Relaxed structures: I-42d ZnCN2(110) on P63/mmc WSe2(0001)

3 cells of ZnCN2(110) on 11 of WSe2(0001), with [001] along [1-100]; the film is strained by +4.9% and −1.6% in the plane and −3.8% along its normal. The learned potential PET-MAD placed the film on the substrate, for up to three pairs of terminations. DFT then relaxed up to 6 Å on each side of the interface, with the rest of the substrate held and the rest of the film rigid, and the same atoms of each slab alone.

The interface (36 C, 72 N, 88 Se, 44 W and 36 Zn atoms), relaxed in r2SCAN+rVV10:
276
Lattice="0 5.7146 0 -18.1462 -2.8573 0 0 0 56" pbc="T T F"
Se -16.49 -1.912 7.172
Se -13.191 -1.912 7.172
Se -18.14 0.946 7.172
Se -14.841 0.946 7.172
Se -11.541 0.946 7.172
Se -8.242 0.946 7.172
Se -4.943 0.946 7.172
Se -1.643 0.946 7.172
Se -9.892 3.803 7.172
Se -6.592 3.803 7.172
Se -3.293 3.803 7.172
W -18.142 -0.959 8.835
W -14.843 -0.959 8.835
W -11.544 -0.959 8.835
W -8.245 -0.959 8.835
W -16.493 1.898 8.835
W -13.194 1.898 8.835
W -9.894 1.898 8.835
W -6.595 1.898 8.835
W -3.296 1.898 8.835
W -4.945 4.755 8.835
W -1.646 4.755 8.835
Se -16.493 -1.912 10.496
Se -13.193 -1.912 10.496
Se -18.142 0.945 10.496
Se -14.843 0.945 10.496
Se -11.544 0.945 10.496
Se -8.245 0.945 10.496
Se -4.945 0.945 10.496
Se -1.646 0.945 10.496
Se -9.894 3.802 10.496
Se -6.595 3.803 10.496
Se -3.296 3.803 10.496
Se -14.847 -0.952 13.812
Se -11.548 -0.952 13.812
Se -8.248 -0.952 13.812
Se -16.497 1.905 13.812
Se -13.197 1.905 13.812
Se -9.898 1.905 13.812
Se -6.599 1.905 13.812
Se -3.299 1.905 13.812
Se 0 1.905 13.812
Se -4.949 4.762 13.812
Se -1.65 4.762 13.812
W -16.497 -1.905 15.478
W -13.197 -1.905 15.478
W -14.847 0.952 15.478
W -11.548 0.952 15.478
W -8.248 0.952 15.478
W -4.949 0.952 15.478
W -1.65 0.952 15.478
W -9.898 3.81 15.478
W -6.599 3.81 15.478
W -3.299 3.81 15.478
W 0 3.81 15.478
Se -14.847 -0.952 17.144
Se -11.548 -0.952 17.144
Se -8.248 -0.952 17.144
Se -16.497 1.905 17.144
Se -13.197 1.905 17.144
Se -9.898 1.905 17.144
Se -6.599 1.905 17.144
Se -3.299 1.905 17.144
Se 0 1.905 17.144
Se -4.949 4.762 17.144
Se -1.65 4.762 17.144
Se -16.497 -1.905 20.354
Se -13.197 -1.905 20.354
Se -14.847 0.952 20.354
Se -11.548 0.952 20.354
Se -8.248 0.952 20.354
Se -4.949 0.952 20.354
Se -1.65 0.952 20.354
Se -9.898 3.81 20.354
Se -6.599 3.81 20.354
Se -3.299 3.81 20.354
Se 0 3.81 20.354
W -14.847 -0.952 22.02
W -11.548 -0.952 22.02
W -8.248 -0.952 22.02
W -16.497 1.905 22.02
W -13.197 1.905 22.02
W -9.898 1.905 22.02
W -6.599 1.905 22.02
W -3.299 1.905 22.02
W 0 1.905 22.02
W -4.949 4.762 22.02
W -1.65 4.762 22.02
Se -16.497 -1.905 23.686
Se -13.197 -1.905 23.686
Se -14.847 0.952 23.686
Se -11.548 0.952 23.686
Se -8.248 0.952 23.686
Se -4.949 0.952 23.686
Se -1.65 0.952 23.686
Se -9.898 3.81 23.686
Se -6.599 3.81 23.686
Se -3.299 3.81 23.686
Se 0 3.81 23.686
Se -11.556 -0.963 26.939
Se -8.251 -0.963 26.921
Se -13.207 1.893 26.948
Se -9.903 1.895 26.93
Se -6.596 1.888 26.923
Se -3.29 1.879 26.939
Se -4.94 4.742 26.927
Se -18.141 -0.978 26.957
Se -14.849 -0.972 26.96
Se -16.5 1.881 26.961
Se -1.641 4.734 26.951
W -16.495 -1.931 28.627
W -13.192 -1.92 28.621
W -14.847 0.934 28.623
W -11.548 0.944 28.603
W -8.249 0.939 28.59
W -4.948 0.931 28.595
W -1.651 0.925 28.615
W -9.894 3.802 28.594
W -6.601 3.799 28.585
W -3.303 3.782 28.604
W 0 3.781 28.629
Se -6.6 1.898 30.237
Se -14.841 -0.97 30.292
Se -11.529 -0.956 30.265
Se -8.244 -0.964 30.264
Se -16.497 1.879 30.3
Se -13.193 1.885 30.279
Se -9.889 1.902 30.262
Se -3.309 1.877 30.281
Se -0.004 1.868 30.283
Se -4.956 4.741 30.26
Se -1.667 4.732 30.277
N -6.258 0.424 33.143
N -12.295 3.289 33.148
N -0.188 3.337 33.159
C -12.614 -1.296 33.344
C -6.563 1.551 33.373
C -0.505 4.466 33.365
N -13.001 -0.105 33.497
N -0.9 -0.064 33.537
N -6.945 2.738 33.555
N -15.996 -1.606 33.677
Zn -14.913 0.017 33.724
N -9.943 1.232 33.715
N -3.884 4.111 33.678
Zn -18.02 -1.29 33.809
Zn -2.813 0.023 33.767
Zn -11.974 1.524 33.808
Zn -8.857 2.85 33.795
Zn -5.919 4.379 33.808
C -15.676 2.951 33.937
C -9.627 0.072 33.97
C -3.571 2.955 33.952
N -9.404 -1.077 34.313
N -15.444 1.803 34.284
N -3.356 1.808 34.308
N -12.257 1.783 35.883
N -0.15 1.802 35.89
N -6.195 4.641 35.887
C -18.053 0.089 36.23
C -5.956 0.071 36.23
C -12.016 2.926 36.226
Zn -9.721 -1.331 36.331
Zn -15.754 1.539 36.305
Zn -3.664 1.54 36.324
N -11.699 -1.629 36.505
N -14.733 -0.199 36.486
N -2.632 -0.196 36.487
N -17.732 1.249 36.5
N -5.64 1.23 36.508
N -8.683 2.651 36.492
Zn -12.712 0.067 36.735
Zn -0.606 0.081 36.73
Zn -6.657 2.924 36.733
C -15.056 -1.334 36.837
C -9.009 1.516 36.843
C -2.957 4.384 36.841
N -9.265 0.385 37.231
N -15.306 3.248 37.227
N -3.212 3.254 37.231
N -12.527 0.356 38.742
N -0.429 0.356 38.742
N -6.478 3.213 38.742
C -12.734 1.506 39.107
C -0.636 1.506 39.107
C -6.685 4.363 39.107
Zn -8.999 0.093 39.233
Zn -15.048 2.95 39.233
Zn -2.95 2.95 39.233
N -6.964 -0.2 39.425
N -13.013 2.657 39.425
N -0.915 2.657 39.425
N -16.038 1.227 39.508
N -3.94 1.227 39.508
N -9.989 4.085 39.508
Zn -12.023 -1.337 39.698
Zn -18.072 1.52 39.698
Zn -5.974 1.52 39.698
C -15.757 0.077 39.826
C -3.659 0.077 39.826
C -9.708 2.934 39.826
N -15.547 -1.072 40.19
N -9.499 1.785 40.19
N -3.45 4.643 40.19
N -12.335 -1.031 41.7
N -6.286 1.826 41.7
N -0.237 4.683 41.7
C -18.032 -2.772 42.075
C -11.983 0.085 42.075
C -5.934 2.942 42.075
Zn -15.654 -1.351 42.2
Zn -9.605 1.506 42.2
Zn -3.557 4.364 42.2
N -17.644 -1.652 42.402
N -8.571 -0.222 42.446
N -11.596 1.206 42.402
N -14.62 2.635 42.446
N -2.522 2.635 42.446
N -5.547 4.063 42.402
Zn -6.579 0.078 42.645
Zn -12.628 2.936 42.645
Zn -0.531 2.936 42.645
C -8.957 -1.344 42.77
C -15.005 1.513 42.77
C -2.908 1.513 42.77
N -15.357 0.396 43.146
N -3.26 0.396 43.146
N -9.309 3.254 43.146
N -6.375 0.395 44.654
N -12.424 3.252 44.654
N -0.326 3.252 44.654
C -12.701 -1.341 45.039
C -6.652 1.516 45.039
C -0.603 4.374 45.039
Zn -15.062 0.077 45.127
Zn -2.965 0.077 45.127
Zn -9.013 2.934 45.127
N -16.047 -1.636 45.375
N -13.036 -0.206 45.39
N -9.998 1.221 45.375
N -6.988 2.651 45.39
N -3.95 4.078 45.375
N -0.939 5.508 45.39
Zn -18.024 -1.335 45.529
Zn -11.975 1.522 45.529
Zn -5.926 4.379 45.529
C -9.678 0.07 45.675
C -15.727 2.928 45.675
C -3.63 2.928 45.675
N -9.427 -1.07 46.02
N -15.476 1.787 46.02
N -3.378 1.787 46.02
N -12.291 1.763 47.531
N -0.194 1.763 47.531
N -6.242 4.62 47.531
C -18.125 0.05 47.889
C -6.027 0.05 47.889
C -12.076 2.908 47.889
Zn -12.878 -0.042 47.994
Zn -0.781 -0.042 47.994
Zn -6.83 2.815 47.994
Zn -9.735 -1.349 48.091
Zn -15.784 1.508 48.091
Zn -3.686 1.509 48.091
N -11.773 -1.649 48.161
N -17.821 1.208 48.161
N -5.724 1.208 48.161
N -14.763 -0.141 48.385
N -2.666 -0.141 48.385
N -8.715 2.716 48.385
C -15.138 -1.327 48.586
C -9.089 1.53 48.586
C -3.041 4.388 48.586
N -9.401 0.4 48.794
N -15.45 3.258 48.794
N -3.353 3.258 48.794

The strained slab of I-42d ZnCN2(110) alone (36 C, 72 N and 36 Zn atoms), relaxed in r2SCAN+rVV10:
144
Lattice="0 5.7146 0 -18.1462 -2.8573 0 0 0 28.8" pbc="T T F"
N -6.261 0.414 6.533
N -12.31 3.271 6.533
N -0.212 3.271 6.533
C -12.616 -1.318 6.762
C -6.567 1.54 6.763
C -0.518 4.397 6.762
N -12.996 -0.131 6.974
N -0.899 -0.131 6.974
N -6.947 2.727 6.974
N -15.995 -1.629 7.171
Zn -18.03 -1.336 7.233
N -9.947 1.229 7.172
Zn -11.981 1.521 7.233
N -3.898 4.086 7.172
Zn -5.932 4.378 7.233
Zn -14.889 -0.025 7.322
Zn -2.791 -0.025 7.322
Zn -8.84 2.832 7.322
C -9.633 0.07 7.437
C -15.682 2.927 7.437
C -3.584 2.927 7.437
N -9.411 -1.079 7.788
N -15.46 1.778 7.788
N -3.362 1.778 7.788
N -12.275 1.791 9.325
N -0.178 1.791 9.325
N -6.226 4.648 9.325
C -18.08 0.074 9.678
C -5.983 0.074 9.678
C -12.032 2.931 9.678
Zn -9.74 -1.322 9.791
Zn -15.789 1.535 9.791
Zn -3.692 1.535 9.791
N -14.743 -0.201 9.933
N -2.645 -0.201 9.933
N -8.694 2.656 9.933
N -11.712 -1.627 9.971
N -17.761 1.231 9.971
N -5.664 1.231 9.971
Zn -12.716 0.075 10.179
Zn -0.619 0.075 10.179
Zn -6.668 2.932 10.179
C -15.069 -1.335 10.294
C -9.02 1.522 10.294
C -2.971 4.38 10.294
N -9.277 0.395 10.69
N -15.326 3.252 10.69
N -3.228 3.252 10.69
N -12.531 0.364 12.193
N -0.434 0.364 12.193
N -6.483 3.222 12.193
C -12.739 1.514 12.558
C -0.641 1.514 12.558
C -6.69 4.371 12.558
Zn -9.004 0.101 12.684
Zn -15.053 2.958 12.684
Zn -2.955 2.958 12.684
N -6.969 -0.192 12.876
N -13.018 2.665 12.876
N -0.92 2.665 12.876
N -16.042 1.236 12.959
N -3.945 1.236 12.959
N -9.993 4.093 12.959
Zn -12.028 -1.329 13.149
Zn -18.076 1.529 13.149
Zn -5.979 1.529 13.149
C -15.762 0.086 13.277
C -3.664 0.085 13.277
C -9.713 2.943 13.277
N -15.552 -1.063 13.641
N -9.504 1.794 13.641
N -3.455 4.651 13.641
N -12.34 -1.023 15.151
N -6.291 1.835 15.151
N -0.242 4.692 15.151
C -18.036 -2.764 15.525
C -11.988 0.093 15.525
C -5.939 2.95 15.525
Zn -15.659 -1.343 15.651
Zn -9.61 1.515 15.651
Zn -3.561 4.372 15.651
N -17.649 -1.643 15.853
N -8.576 -0.214 15.897
N -11.6 1.214 15.853
N -14.625 2.644 15.897
N -2.527 2.644 15.897
N -5.552 4.071 15.853
Zn -6.584 0.087 16.096
Zn -12.633 2.944 16.096
Zn -0.535 2.944 16.096
C -8.961 -1.336 16.221
C -15.01 1.521 16.221
C -2.913 1.521 16.221
N -15.362 0.405 16.597
N -3.265 0.405 16.597
N -9.313 3.262 16.597
N -6.38 0.403 18.105
N -12.429 3.26 18.105
N -0.331 3.26 18.105
C -12.705 -1.332 18.49
C -6.657 1.525 18.49
C -0.608 4.382 18.49
Zn -15.067 0.085 18.578
Zn -2.969 0.085 18.578
Zn -9.018 2.942 18.578
N -16.052 -1.628 18.826
N -13.041 -0.198 18.841
N -10.003 1.229 18.826
N -6.992 2.659 18.841
N -3.954 4.087 18.826
N -0.944 5.517 18.841
Zn -18.028 -1.327 18.98
Zn -11.98 1.53 18.98
Zn -5.931 4.388 18.98
C -9.683 0.079 19.126
C -15.732 2.936 19.126
C -3.634 2.936 19.126
N -9.431 -1.062 19.471
N -15.48 1.796 19.471
N -3.383 1.796 19.471
N -12.296 1.771 20.982
N -0.198 1.771 20.982
N -6.247 4.628 20.982
C -18.13 0.059 21.34
C -6.032 0.059 21.34
C -12.081 2.916 21.34
Zn -12.883 -0.034 21.445
Zn -0.786 -0.033 21.445
Zn -6.834 2.824 21.445
Zn -9.74 -1.34 21.542
Zn -15.789 1.517 21.542
Zn -3.691 1.517 21.542
N -11.777 -1.641 21.612
N -17.826 1.216 21.612
N -5.729 1.216 21.612
N -14.768 -0.132 21.836
N -2.671 -0.133 21.836
N -8.719 2.725 21.836
C -15.143 -1.318 22.037
C -9.094 1.539 22.037
C -3.045 4.396 22.037
N -9.406 0.409 22.245
N -15.455 3.266 22.245
N -3.357 3.266 22.245
